Relaxed point defects in Al2P3S9 (C2)

Each is one defect in a periodic cell, named by the atoms that it adds and removes. Nearby atoms may have rearranged, and its site needn't be the most stable one. Unless it was free, the lattice is the bulk crystal's, which may come from another functional.

P in place of one Al atom (Al7P13S36, charge -4), loosely relaxed in r2SCAN+rVV10:
56
Lattice="0 -10.1518 0 6.8437 -5.0759 6.4162 -3.8921 0 12.8645" pbc="T T T"
Al 0.01 -6.683 0.174
P -0.124 -3.242 0.7
S 1.013 -4.878 1.394
S 0.832 -1.651 1.457
S 1.021 -8.151 1.781
S 0.052 -3.401 4.835
S 3.022 -8.349 4.886
S 2.897 -4.813 4.894
S 0.181 -10.072 4.993
S 0.216 -6.505 4.987
S 2.838 -11.677 5.05
P 1.102 -8.356 5.425
P 3.877 -13.324 5.501
Al -1.857 -10.042 6.336
Al 3.86 -10.026 6.445
Al -1.884 -6.636 6.391
P 6.69 -5.132 6.416
Al 1.14 -4.856 6.486
P -2.024 -3.22 7.455
P 1.093 -8.233 7.597
P 3.904 -13.462 7.669
S 4.867 -8.482 7.9
S -0.914 -4.954 7.875
S -0.912 -8.335 8.033
S -1.058 -1.563 8.005
S 4.814 -11.662 8.109
S 2.045 -9.899 8.136
S 1.939 -6.492 8.085
S 1.929 -3.26 8.082
S 4.939 -4.883 8.248
S 4.078 -6.618 11.136
S -2.019 -9.922 11.19
S 0.704 -4.948 11.227
S -1.951 -3.39 11.208
P 1.806 -3.175 11.238
S 0.772 -11.482 11.338
S 3.85 -10.025 11.306
S 4.494 -13.357 11.406
S 0.944 -8.255 11.371
S -2.018 -6.607 11.437
P 4.951 -8.316 11.707
P -1.018 -8.365 11.842
Al 1.764 -10.004 12.796
Al -0.916 -4.814 12.827
P 2.009 -13.46 13.463
P -0.923 -8.182 14.025
S 2.924 -11.678 14.141
S 3.093 -4.879 14.149
S 0.17 -3.276 14.313
S 2.907 -8.451 14.38
S 0.003 -6.459 14.425
S 0.053 -9.86 14.56
P 2.846 -8.397 17.733
S 1.987 -13.356 17.925
S 1.872 -10.43 17.942
S 1.836 -6.265 17.962

P in place of one Al atom (Al7P13S36, charge +1, atomic moments summing to 0.7 μB), loosely relaxed in r2SCAN+rVV10:
56
Lattice="0 -10.1518 0 6.8437 -5.0759 6.4162 -3.8921 0 12.8645" pbc="T T T"
P -0.076 -3.196 1.095
S 0.921 -8.323 1.497
S 1.05 -4.927 1.488
S 0.9 -1.539 1.621
S 3.012 -11.589 4.843
S 2.869 -8.347 4.811
S 2.912 -4.852 4.821
S -0.129 -9.971 4.865
S 0.014 -6.544 4.949
S 0.049 -3.35 4.866
P 3.859 -3.172 5.347
P 0.944 -8.362 5.361
Al 6.83 -15.206 6.409
Al 6.82 -11.682 6.411
Al 3.766 -9.922 6.421
Al -1.944 -6.607 6.437
Al 1.104 -4.856 6.447
Al -1.937 -0.012 6.445
P 3.94 -13.44 7.506
P 1.016 -8.251 7.521
P -2.016 -3.232 7.524
S 4.871 -11.615 7.91
S -1.035 -8.353 7.927
S -0.908 -4.952 7.936
S 1.975 -9.929 8.04
S 4.846 -8.421 8.02
S 1.872 -6.52 8.028
S 5.019 -4.902 7.98
S 2.021 -3.281 8.072
S -1.065 -1.567 8.088
S 0.941 -8.33 11.228
S 4.001 -6.638 11.231
S 3.945 -13.442 11.345
S 1.034 -11.575 11.274
S -2.069 -9.947 11.282
S 0.917 -4.842 11.277
S -1.874 -3.318 11.329
S 3.842 -10.024 11.373
S -1.932 -6.53 11.357
P 1.913 -13.289 11.765
P -0.981 -8.349 11.767
P 4.961 -8.304 11.778
Al 1.848 -9.907 12.847
P -0.839 -4.824 12.865
P 2 -13.455 13.918
P -0.944 -8.229 13.926
S 2.89 -11.634 14.364
S 2.896 -8.441 14.448
S -0.043 -6.487 14.411
S 3.036 -4.922 14.416
S 0.023 -3.278 14.415
S 0.04 -9.877 14.477
S 2.092 -6.638 17.619
S 2.015 -13.422 17.782
S 1.902 -10.018 17.782
P 2.999 -8.311 18.217

P in place of one Al atom (Al7P13S36, charge -1, atomic moments summing to 0.6 μB), loosely relaxed in r2SCAN+rVV10:
56
Lattice="0 -10.1518 0 6.8437 -5.0759 6.4162 -3.8921 0 12.8645" pbc="T T T"
P -0.122 -3.29 1.058
S 0.915 -8.393 1.489
S 0.879 -5.015 1.547
S 0.822 -1.62 1.635
S 3.001 -11.62 4.824
S 2.857 -8.373 4.775
S 2.886 -4.865 4.799
S 0.064 -3.326 4.816
S -0.145 -9.949 4.863
S 0.023 -6.53 4.941
P 3.861 -3.203 5.325
P 0.947 -8.357 5.352
Al 3.786 -9.948 6.391
Al -1.929 -6.55 6.435
Al 1.102 -4.826 6.418
P 3.933 -13.455 7.484
P 1.025 -8.242 7.511
P -1.986 -3.167 7.479
S 4.879 -11.656 7.883
S 4.769 -8.403 7.926
S -1 -8.315 7.939
S -0.854 -4.88 7.901
S 1.969 -9.935 8.01
S 1.881 -6.505 8.002
S 4.995 -4.919 7.969
S 2.015 -3.283 8.047
S -0.984 -1.529 8.02
S 0.892 -8.344 11.244
S -2.06 -6.727 11.234
S 4.021 -6.59 11.194
S -1.943 -3.295 11.191
S 3.866 -9.96 11.322
S 3.955 -13.387 11.44
S 1.103 -11.56 11.368
S -2.014 -10.109 11.38
S 0.993 -4.768 11.399
P 4.978 -8.26 11.731
P -1.042 -8.404 11.794
P 1.951 -13.246 12.009
Al -3.868 -6.638 12.829
Al 4.881 -15.18 12.872
Al 1.874 -9.872 12.879
P -0.759 -4.744 12.887
P -0.92 -8.267 13.962
P 2.034 -13.356 14.214
S 3.096 -11.444 14.325
S -0.149 -3.305 14.302
S 2.921 -8.28 14.374
S 0.057 -9.952 14.47
S 3.109 -4.902 14.459
S -0.055 -6.597 14.569
S 1.99 -6.667 17.661
S 1.996 -13.455 17.765
S 1.888 -10.045 17.756
P 2.996 -8.324 18.173
Al 2.95 -5.12 19.267

P in place of one S atom (Al8P13S35, charge +1), loosely relaxed in r2SCAN+rVV10:
56
Lattice="0 -10.1518 0 6.8437 -5.0759 6.4162 -3.8921 0 12.8645" pbc="T T T"
P -0.183 -3.342 1.129
S 0.935 -8.398 1.442
S 0.961 -5.047 1.516
S 2.904 -4.844 4.747
S 3.021 -11.585 4.817
S -0.128 -9.987 4.819
S 2.898 -8.394 4.824
S 0.065 -3.361 4.806
S 0.044 -6.571 4.912
P 0.958 -8.393 5.336
P 3.868 -3.183 5.293
Al 1.117 -4.877 6.399
Al -1.93 -0.015 6.412
Al 3.693 -9.994 6.459
P 3.973 -13.5 7.448
P 1.013 -8.269 7.497
P -1.976 -3.238 7.474
S 5.058 -4.987 7.849
S 4.89 -11.675 7.878
S -1.024 -8.357 7.896
S -0.873 -4.962 7.881
S 1.888 -6.543 7.981
S 2.068 -3.338 8.038
S -1.009 -1.588 8.037
S 1.938 -9.963 8.055
S 4.769 -8.453 8.125
S -2.034 -9.806 11.107
S 0.983 -8.256 11.231
S 4.014 -6.634 11.188
S 3.934 -13.438 11.329
S 1.054 -11.554 11.306
S 3.86 -10.022 11.336
S 0.826 -4.757 11.278
S -1.911 -6.416 11.425
P -0.942 -8.258 11.742
P 4.976 -8.301 11.728
P 1.902 -13.296 11.795
S -1.914 -2.809 12.118
Al 4.905 -11.697 12.814
Al 1.885 -9.892 12.827
Al -3.886 -6.641 12.846
Al -0.771 -4.875 13.074
P -0.921 -8.27 13.913
P -2.588 -1.705 13.899
P 2.057 -13.449 13.953
S 2.979 -11.632 14.349
S 0.049 -9.95 14.398
S 2.942 -8.427 14.42
S 3.082 -4.954 14.373
S -0.049 -6.577 14.53
S 0.172 -3.302 14.635
S 1.954 -6.657 17.546
S 2.023 -13.39 17.709
S 1.981 -10.04 17.662
P 2.804 -8.286 18.269
Al 2.963 -15.183 19.088

P in place of one S atom (Al8P13S35, charge +3), relaxed in r2SCAN+rVV10:
56
Lattice="0 -10.1518 0 6.8437 -5.0759 6.4162 -3.8921 0 12.8645" pbc="T T T"
Al -0.005 -6.552 0.028
P -0.09 -3.346 1.282
S 0.896 -8.355 1.457
S 1.036 -5.033 1.608
S 0.973 -1.691 1.959
P 0.79 -1.512 4.16
S 2.956 -11.674 4.62
S 0.108 -3.473 4.67
S 2.81 -8.418 4.802
S 2.917 -5.02 4.807
S 0.024 -6.464 5.089
P 3.83 -3.326 5.244
P 0.787 -8.449 5.257
Al 3.762 -9.676 6.537
Al -1.951 -6.563 6.476
Al 1.288 -5.104 6.629
P 3.925 -13.417 7.42
P 0.963 -8.35 7.419
P -1.978 -3.164 7.498
S 4.809 -11.597 7.825
S 1.917 -10.044 7.924
S -0.895 -4.887 7.913
S 5.039 -4.861 7.884
S -1.057 -8.357 7.953
S 2.015 -3.324 8.002
S 1.893 -6.711 8.141
S -1.017 -1.513 8.079
S 4.827 -8.337 8.19
S 1.182 -11.541 11.213
S 0.917 -8.325 11.2
S 4.362 -6.352 11.157
S -2.071 -9.949 11.295
S 3.878 -9.875 11.254
S 0.99 -4.816 11.263
S -1.96 -6.501 11.382
S -1.9 -3.258 11.423
S 4.022 -13.426 11.467
P 4.937 -8.182 11.73
P 1.948 -13.295 11.789
P -0.997 -8.314 11.77
Al 1.82 -9.87 12.839
Al -0.797 -4.844 12.887
Al 4.639 -5.036 13.154
P -0.924 -8.221 13.931
P 1.946 -13.344 13.96
S 2.919 -8.298 14.337
S 2.924 -11.539 14.353
S 0.035 -9.891 14.458
S -0.064 -6.499 14.458
S 0.015 -3.176 14.459
S 2.881 -4.856 14.589
S 1.94 -13.286 17.617
S 2.002 -6.6 17.825
S 1.883 -9.909 17.931
P 3.037 -8.211 18.373
Al 2.887 -14.939 19.083

P in place of one S atom (Al8P13S35, charge +5), relaxed in r2SCAN+rVV10:
56
Lattice="0 -10.1518 0 6.8437 -5.0759 6.4162 -3.8921 0 12.8645" pbc="T T T"
P -0.167 -3.365 1.239
S 0.913 -8.448 1.34
S 1.045 -4.993 1.623
S 0.674 -1.685 2.222
P -0.8 -0.469 3.217
S 2.913 -8.465 4.643
S -0.104 -6.706 4.648
S 0.237 -3.633 4.829
S 2.935 -11.646 4.986
S 2.936 -4.921 5.035
P 1.168 -8.005 5.351
P 3.858 -3.204 5.457
Al 3.831 -10.001 6.445
Al 1.173 -4.67 6.742
P -2.036 -3.109 7.308
P 1.055 -8.237 7.521
P 3.973 -13.365 7.647
S 4.973 -5.121 7.774
S -0.931 -1.481 7.792
S -0.948 -4.823 7.895
S 1.928 -9.957 7.964
S 4.726 -8.502 8.032
S -0.965 -8.18 8.005
S 4.98 -11.661 8.064
S 1.894 -6.512 8.089
S 2.105 -3.23 8.335
S 4.408 -6.671 10.699
S -1.9 -9.953 11.121
S 1.182 -11.662 11.246
S 3.885 -10.068 11.231
S 1.011 -8.334 11.174
S -1.901 -6.495 11.348
S 1.033 -4.943 11.374
S -1.847 -3.242 11.464
S 4.043 -13.572 11.615
P 5.121 -8.445 11.565
P -0.912 -8.298 11.715
P 1.919 -3.245 11.893
Al -3.749 -9.935 12.454
Al 1.801 -9.922 12.82
Al 4.837 -11.622 12.887
Al -3.812 -6.572 12.871
Al -0.798 -4.865 12.927
Al 4.611 -14.997 13.453
P -0.893 -8.284 13.884
P 1.891 -13.316 14.065
S 2.89 -8.2 14.185
S 2.92 -11.517 14.394
S 0.031 -9.959 14.428
S -0.138 -6.549 14.522
S -0.035 -3.2 14.559
S 2.83 -4.798 14.795
S 1.96 -13.298 17.735
S 2.052 -6.627 17.741
S 1.959 -9.969 17.876
P 3.076 -8.242 18.349

P in place of one S atom (Al8P13S35, charge -1), loosely relaxed in r2SCAN+rVV10:
56
Lattice="0 -10.1518 0 6.8437 -5.0759 6.4162 -3.8921 0 12.8645" pbc="T T T"
Al 0.071 -10.11 0.073
Al 0.045 -6.675 0.071
P -0.051 -3.251 1.129
S 1.063 -4.958 1.53
P 0.866 -8.377 1.573
S 0.873 -1.581 1.697
S 3.002 -11.595 4.842
S 2.892 -8.361 4.813
S 2.892 -4.845 4.799
S 0.044 -3.362 4.845
S -0.117 -9.99 4.868
S 0.025 -6.557 4.936
P 0.964 -8.376 5.337
P 3.874 -3.176 5.327
Al -1.942 -10.15 6.43
Al 3.804 -9.957 6.422
Al 1.115 -4.858 6.426
P 3.921 -13.458 7.488
P 1.025 -8.26 7.498
P -2.013 -3.231 7.51
S 4.827 -11.638 7.925
S -1.017 -8.352 7.913
S -0.898 -4.955 7.905
S 1.975 -9.934 8.028
S 4.847 -8.461 8.018
S 1.884 -6.53 7.998
S 4.932 -4.944 7.968
S 1.988 -3.275 8.024
S -1.041 -1.57 8.05
S 0.94 -8.368 11.224
S 4.003 -6.639 11.218
S 0.971 -4.852 11.227
S 3.974 -13.435 11.345
S 1.078 -11.6 11.257
S -2.065 -9.969 11.254
S -1.884 -3.359 11.333
S 3.845 -10.02 11.358
S -1.901 -6.553 11.356
P -0.988 -8.376 11.792
P 4.96 -8.307 11.763
P 1.927 -3.182 11.755
Al 4.896 -11.693 12.835
Al 1.823 -9.917 12.843
Al -0.835 -4.906 12.882
P 1.999 -13.448 13.915
P -0.982 -8.272 13.958
S 2.943 -11.638 14.327
S 0.071 -9.942 14.429
S 2.909 -8.43 14.437
S -0.008 -6.545 14.386
S 3.073 -4.911 14.397
S 0.086 -3.284 14.475
S 2.082 -6.636 17.712
S 1.998 -13.435 17.757
S 1.928 -10.034 17.833
P 3.025 -8.31 18.248

P in place of one S atom (Al8P13S35, charge -3), loosely relaxed in r2SCAN+rVV10:
56
Lattice="0 -10.1518 0 6.8437 -5.0759 6.4162 -3.8921 0 12.8645" pbc="T T T"
Al 0.06 -10.106 0.132
Al 0.032 -6.715 0.163
P -0.053 -3.247 1.166
S 1.052 -4.954 1.575
P 0.845 -8.412 1.675
S 0.876 -1.579 1.732
S 2.912 -4.808 4.806
S 0.05 -3.373 4.837
S 3.013 -11.586 4.891
S 2.994 -8.314 4.932
S 0.166 -10.089 5.021
S 0.195 -6.505 4.957
P 3.897 -13.31 5.364
P 1.056 -8.355 5.423
Al -1.874 -10.042 6.318
Al -1.906 -6.629 6.367
Al 1.134 -4.863 6.435
Al 3.806 -9.944 6.487
P -2.041 -3.221 7.446
P 3.903 -13.448 7.525
P 1.057 -8.211 7.591
S -0.92 -4.951 7.848
S 4.822 -11.637 7.979
S -0.939 -8.33 8.033
S 4.908 -4.932 8.018
S 1.955 -3.223 7.98
S -1.075 -1.572 8.012
S 2.036 -9.876 8.13
S 4.862 -8.465 8.091
S 1.926 -6.474 8.058
S 4.06 -6.607 11.118
S 0.61 -4.979 11.225
P 1.801 -3.25 11.214
S 0.845 -11.518 11.268
S -2.104 -9.99 11.326
S 3.848 -10.014 11.285
S 0.887 -8.314 11.305
S -1.979 -3.386 11.309
S 4.468 -13.349 11.378
S -2.04 -6.617 11.45
P 4.936 -8.3 11.697
P -1.032 -8.389 11.871
Al 1.769 -10.027 12.779
Al -0.882 -4.91 12.92
P 2.005 -13.498 13.444
P -1.004 -8.303 14.042
S 2.91 -11.71 14.118
S 3.082 -4.916 14.131
S 0.169 -3.322 14.313
S 2.889 -8.477 14.384
S 0.07 -9.953 14.498
S -0.078 -6.561 14.476
S 2.015 -13.416 17.818
S 2.014 -6.613 17.791
S 1.893 -10.037 17.907
P 2.975 -8.298 18.282

P in place of one S atom (Al8P13S35, charge +4, atomic moments summing to 0.6 μB), loosely relaxed in r2SCAN+rVV10:
56
Lattice="0 -10.1518 0 6.8437 -5.0759 6.4162 -3.8921 0 12.8645" pbc="T T T"
Al 0.016 -6.561 0.032
P -0.081 -3.343 1.294
S 0.89 -8.365 1.442
S 1.036 -5.032 1.613
S 0.976 -1.688 1.982
P 0.762 -1.512 4.172
S 2.925 -11.647 4.639
S 0.091 -3.471 4.694
S 2.954 -8.293 4.844
S 2.863 -4.961 4.782
S 0.017 -6.473 4.987
P 0.983 -8.293 5.286
P 3.828 -3.298 5.253
Al 3.833 -9.742 6.599
Al 1.251 -5.046 6.63
P 3.922 -13.43 7.43
P 0.983 -8.347 7.472
P -1.997 -3.182 7.49
S 5.024 -4.891 7.847
S 4.834 -11.626 7.855
S 1.927 -10.051 7.923
S -1.044 -8.377 7.906
S -0.9 -4.92 7.873
S 2.017 -3.314 8.028
S 1.883 -6.679 8.139
S -1.022 -1.537 8.063
S 4.83 -8.336 8.2
S 4.332 -6.368 11.146
S 1.177 -11.553 11.216
S 3.868 -9.897 11.244
S 0.917 -8.334 11.204
S -2.073 -9.954 11.28
S 0.989 -4.831 11.262
S -1.961 -6.501 11.373
S -1.901 -3.252 11.427
S 4.016 -13.442 11.463
P 4.909 -8.196 11.726
P 1.938 -13.31 11.792
P -1.003 -8.318 11.76
Al 1.799 -9.886 12.848
Al 4.856 -11.652 12.867
Al -0.794 -4.844 12.886
Al 4.601 -5.08 13.149
P -0.929 -8.224 13.921
P 1.934 -13.346 13.964
S 2.917 -11.546 14.353
S 2.908 -8.319 14.351
S 0.014 -9.896 14.47
S -0.073 -6.502 14.455
S 0.004 -3.18 14.466
S 2.885 -4.845 14.61
S 1.925 -13.273 17.596
S 1.997 -6.614 17.802
S 1.893 -9.926 17.946
P 3.04 -8.214 18.378
Al 2.879 -14.932 19.052

P in place of one S atom (Al8P13S35, charge +2, atomic moments summing to 0.5 μB), loosely relaxed in r2SCAN+rVV10:
56
Lattice="0 -10.1518 0 6.8437 -5.0759 6.4162 -3.8921 0 12.8645" pbc="T T T"
Al 0.012 -6.606 0.013
P -0.112 -3.366 1.137
S 0.937 -8.369 1.517
S 1.048 -5.016 1.558
S 0.926 -1.666 1.804
P -0.236 -1.172 3.595
S -0.036 -3.1 4.571
S 3.034 -11.575 4.779
S 2.899 -8.284 4.81
S 2.903 -4.827 4.833
S 0.079 -6.387 5.087
P 0.881 -8.385 5.203
P 3.874 -13.297 5.331
Al 3.751 -9.879 6.341
Al -1.891 -6.564 6.475
Al 1.402 -5.096 6.652
P 1.014 -8.358 7.378
P 3.976 -13.401 7.495
P -1.963 -3.176 7.49
S 4.895 -11.615 7.929
S 1.95 -10.05 7.89
S -1.013 -8.363 7.922
S -0.836 -4.87 7.89
S 5.017 -4.932 7.892
S 4.813 -8.425 8.032
S -0.99 -1.509 8.015
S 2.065 -3.334 8.089
S 1.902 -6.72 8.165
S 1.17 -11.579 11.261
S 3.851 -9.943 11.305
S 0.953 -8.359 11.257
S 3.999 -6.441 11.291
S 1.007 -4.839 11.307
S -2.018 -9.992 11.36
S -1.901 -6.541 11.41
S -1.85 -3.296 11.391
S 4.044 -13.449 11.492
P 4.863 -8.207 11.726
P 1.962 -13.318 11.827
P -0.961 -8.351 11.831
Al 1.842 -9.9 12.886
Al -0.802 -4.858 12.917
Al 4.608 -5.043 13.177
P 1.954 -13.35 14
P -0.896 -8.241 13.993
S 2.956 -11.558 14.377
S 2.955 -8.345 14.414
S 0.076 -9.906 14.519
S -0.054 -6.503 14.5
S 0.025 -3.184 14.499
S 2.9 -4.844 14.657
S 2.066 -6.625 17.741
S 2.027 -13.366 17.757
S 1.941 -9.983 17.821
P 3.056 -8.277 18.259
Al 2.949 -15.084 19.2

S in place of one Al atom (Al7P12S37, charge +1), loosely relaxed in r2SCAN+rVV10:
56
Lattice="0 -10.1518 0 6.8437 -5.0759 6.4162 -3.8921 0 12.8645" pbc="T T T"
P -0.097 -3.247 1.078
S 0.934 -8.293 1.532
S 1.051 -4.928 1.503
S 0.91 -1.535 1.567
S 3.028 -11.599 4.801
S 2.873 -8.367 4.785
S 2.927 -4.863 4.807
S -0.117 -9.985 4.86
S 0.027 -6.548 4.93
S 0.057 -3.351 4.853
P 0.946 -8.369 5.346
P 3.87 -3.182 5.318
Al 3.753 -9.928 6.403
Al -1.944 -6.611 6.428
S 6.838 -5.112 6.426
Al 1.1 -4.862 6.431
Al -1.946 -0.005 6.435
P 3.939 -13.423 7.479
P 1.022 -8.252 7.505
P -2.013 -3.228 7.512
S 4.88 -11.616 7.897
S -1.017 -8.354 7.924
S -0.899 -4.948 7.918
S 1.986 -9.93 8.029
S 4.831 -8.405 8.001
S 1.885 -6.521 8.004
S 4.947 -4.93 8.014
S 2.029 -3.27 8.054
S -1.052 -1.567 8.066
S 0.924 -8.347 11.219
S 4.002 -6.639 11.217
S 0.968 -4.847 11.236
S 1.067 -11.592 11.28
S -1.999 -10.009 11.254
S -1.88 -3.333 11.278
S 3.973 -13.43 11.355
S 3.85 -10.019 11.355
S -1.932 -6.544 11.373
P -0.989 -8.355 11.785
P 4.964 -8.302 11.765
P 1.932 -3.173 11.768
Al 1.855 -9.933 12.845
Al -0.801 -4.858 12.862
P 2.005 -13.445 13.928
P -0.911 -8.248 13.945
S 2.93 -11.629 14.344
S 2.894 -8.42 14.426
S -0.053 -6.517 14.449
S 3.066 -4.91 14.419
S 0.028 -9.929 14.464
S 0.076 -3.287 14.478
S 2.027 -13.378 17.747
S 2.034 -6.612 17.721
S 1.905 -9.997 17.774
P 3.049 -8.316 18.204
Al 2.952 -11.688 19.276

S in place of one Al atom (Al7P12S37, charge -1), loosely relaxed in r2SCAN+rVV10:
56
Lattice="0 -10.1518 0 6.8437 -5.0759 6.4162 -3.8921 0 12.8645" pbc="T T T"
P 0.023 -3.318 1.091
S 0.986 -8.429 1.546
S 1.106 -4.964 1.487
S 0.944 -1.617 1.665
S 2.905 -4.786 4.803
S 2.878 -11.475 4.949
S -0.116 -9.967 4.883
S 2.872 -8.3 4.921
S 0.051 -3.359 4.859
S 0.02 -6.542 4.953
P 3.756 -13.214 5.345
P 0.943 -8.352 5.397
Al -1.945 -6.607 6.436
Al 1.105 -4.883 6.434
Al 3.715 -9.951 6.639
P 3.931 -13.341 7.535
P -2.013 -3.225 7.518
P 0.973 -8.239 7.558
S -1.065 -8.344 7.938
S -0.91 -4.946 7.917
S 5.03 -4.849 7.873
S 4.909 -8.398 7.991
S 1.85 -6.519 8.044
S 1.969 -3.366 7.996
S -1.048 -1.56 8.062
S 1.912 -9.896 8.155
S 4.555 -11.581 8.273
S -1.484 -6.535 11.054
S 4.013 -6.639 11.217
S 1.012 -4.863 11.196
S -1.87 -3.414 11.226
S 1.11 -11.623 11.252
S -2.112 -9.892 11.252
S 1.051 -8.49 11.285
S 4.007 -13.438 11.373
S 3.874 -10.03 11.378
P -0.904 -8.322 11.732
P 1.958 -3.202 11.739
P 4.968 -8.304 11.775
Al -0.851 -4.986 12.812
Al 1.847 -9.989 12.873
Al 4.889 -5.078 12.855
Al -3.674 -10.161 13.022
P 1.983 -13.464 13.893
P -0.939 -8.289 13.914
S 2.931 -11.653 14.345
S 0.06 -9.97 14.426
S 2.905 -8.438 14.433
S -0.05 -6.567 14.43
S 3.044 -4.931 14.396
S 0.06 -3.318 14.414
S 1.842 -13.228 17.43
S 1.682 -9.892 17.668
S 2.117 -6.601 17.7
P 3.083 -8.278 18.191
S 2.48 -11.64 18.569

S in place of one Al atom (Al7P12S37, charge -3), relaxed in r2SCAN+rVV10:
56
Lattice="0 -10.1518 0 6.8437 -5.0759 6.4162 -3.8921 0 12.8645" pbc="T T T"
S 0.426 -7.628 0.506
P -0.113 -3.082 1.155
S 0.774 -1.315 1.527
S 0.973 -4.638 1.865
S 1.383 -8.331 2.181
S 2.991 -11.557 4.834
S 0.067 -3.285 4.828
S -0.064 -9.965 4.909
S 2.927 -8.341 4.917
S 2.842 -4.851 4.87
S 0.045 -6.538 4.959
P 3.877 -13.304 5.256
P 0.992 -8.348 5.41
Al -1.928 -6.592 6.393
Al 1.106 -4.819 6.422
Al 3.874 -9.968 6.512
P 3.905 -13.3 7.456
P -1.983 -3.166 7.47
P 1.013 -8.218 7.56
S -1.028 -8.325 7.907
S -0.886 -4.894 7.868
S 5.053 -4.747 7.91
S 1.954 -3.278 7.941
S 4.767 -8.281 8.011
S 1.834 -6.471 8.046
S -1.028 -1.506 8.022
S 1.978 -9.869 8.092
S 4.555 -11.529 8.157
S -1.658 -6.764 10.856
S 1.106 -4.79 10.976
S 1.164 -11.572 11.224
S 3.995 -6.585 11.195
S 3.916 -9.968 11.309
S 0.991 -8.469 11.286
S 4.049 -13.371 11.357
S -2.007 -10.13 11.365
S -1.958 -3.642 11.468
P -0.981 -8.453 11.745
P 4.988 -8.238 11.727
P 1.948 -3.213 11.681
Al 4.866 -15.156 12.822
Al 1.94 -9.978 12.813
Al -2.045 -5.607 12.813
P 1.937 -13.396 13.861
P -0.747 -8.199 13.968
S -0.131 -6.289 14.063
S 3.027 -11.606 14.244
S 2.949 -8.39 14.395
S 3.06 -4.857 14.357
S 0.289 -9.822 14.51
S 0.12 -3.096 14.482
S 1.833 -13.581 17.38
S 2.104 -6.676 17.559
S 1.877 -10.042 17.899
P 2.933 -8.361 18.268
Al 2.804 -15.036 19.027

S in place of one Al atom (Al7P12S37, charge -5), loosely relaxed in r2SCAN+rVV10:
56
Lattice="0 -10.1518 0 6.8437 -5.0759 6.4162 -3.8921 0 12.8645" pbc="T T T"
Al 0.172 -10.037 0.168
P -0.005 -3.274 1.118
S 1.096 -4.915 1.502
S 0.89 -1.559 1.699
S 1.136 -8.452 1.799
S -0.13 -9.969 4.771
S 2.914 -8.399 4.797
S 0.028 -6.605 4.799
S 2.662 -4.857 4.807
S 2.88 -11.523 4.895
S 0.008 -3.314 5.096
P 3.671 -3.176 5.207
P 0.97 -8.378 5.26
Al -1.865 -6.602 6.415
Al 3.906 -9.972 6.476
Al 1.015 -4.932 6.517
P 3.947 -13.397 7.427
P 1.051 -8.283 7.424
S -0.993 -8.351 7.832
S 2.098 -6.653 7.856
S -0.759 -5.346 7.853
S 1.996 -9.95 7.979
S 4.972 -4.886 7.97
S 2.004 -3.363 7.996
S -1.108 -1.161 8.046
S 4.649 -11.613 8.07
S 4.905 -8.463 8.086
P -1.966 -3.067 8.084
S 1.168 -11.49 11.236
S -1.603 -6.504 11.157
S 0.936 -4.738 11.169
S 3.986 -13.375 11.33
S 1.065 -8.349 11.295
S -1.977 -3.329 11.277
S -1.873 -9.984 11.385
S 4.027 -6.655 11.414
S 3.924 -9.916 11.562
P 1.938 -13.25 11.713
P -0.885 -8.287 11.789
P 4.996 -8.233 12.26
Al 4.906 -15.142 12.794
Al -0.957 -4.904 12.801
Al 1.962 -9.812 12.943
P 1.955 -13.357 13.87
P -0.884 -8.232 13.985
S 2.95 -11.599 14.342
S -0.011 -3.216 14.292
S 0.126 -9.922 14.418
S -0.039 -6.459 14.424
S 3.053 -4.785 14.383
S 2.777 -8.256 14.478
S 1.523 -13.549 16.991
S 1.795 -9.846 17.719
S 2.12 -6.458 17.792
P 2.927 -8.253 18.229
S 2.625 -13.04 18.64

S in place of one Al atom (Al7P12S37, charge -2, atomic moments summing to 0.7 μB), loosely relaxed in r2SCAN+rVV10:
56
Lattice="0 -10.1518 0 6.8437 -5.0759 6.4162 -3.8921 0 12.8645" pbc="T T T"
P 0.002 -3.303 1.082
S 1.071 -4.974 1.46
S 1.068 -8.512 1.703
S 0.929 -1.62 1.706
S 2.774 -4.839 4.812
S 2.988 -11.512 4.852
S -0.113 -9.986 4.903
S 2.864 -8.33 4.863
S 0.027 -3.352 4.857
S -0.018 -6.558 4.968
P 3.743 -3.151 5.289
P 0.948 -8.36 5.389
Al -1.946 -10.136 6.44
Al 1.07 -4.871 6.446
Al 3.878 -9.939 6.495
Al -1.951 -6.616 6.451
P 3.934 -13.337 7.491
P 1.002 -8.251 7.546
P -2.02 -3.208 7.528
S -1.045 -8.348 7.941
S -0.919 -4.935 7.924
S 5.041 -4.812 7.926
S 4.896 -8.404 8.017
S 1.84 -6.508 8.031
S 1.976 -3.356 7.989
S 1.991 -9.89 8.082
S -1.048 -1.548 8.067
S 4.542 -11.55 8.197
S -1.499 -6.458 11.076
S 1.118 -11.578 11.25
S 3.99 -6.621 11.236
S 0.96 -4.806 11.203
S -2.117 -9.829 11.283
S 1.031 -8.443 11.267
S -1.918 -3.337 11.257
S 4 -13.418 11.37
S 3.865 -10.012 11.386
P 1.948 -13.32 11.735
P -0.92 -8.26 11.749
P 4.954 -8.284 11.783
Al -0.934 -4.912 12.819
Al 1.866 -9.944 12.854
Al -3.685 -10.157 13.053
P 1.981 -13.45 13.891
P -0.916 -8.264 13.945
S 2.94 -11.65 14.347
S 0.103 -9.952 14.388
S 2.906 -8.422 14.45
S -0.042 -6.526 14.426
S 3.047 -4.92 14.376
S 0.062 -3.291 14.424
S 1.812 -13.59 17.439
S 1.741 -9.754 17.625
S 2.15 -6.468 17.782
P 2.983 -8.252 18.189
S 2.574 -12.218 18.646
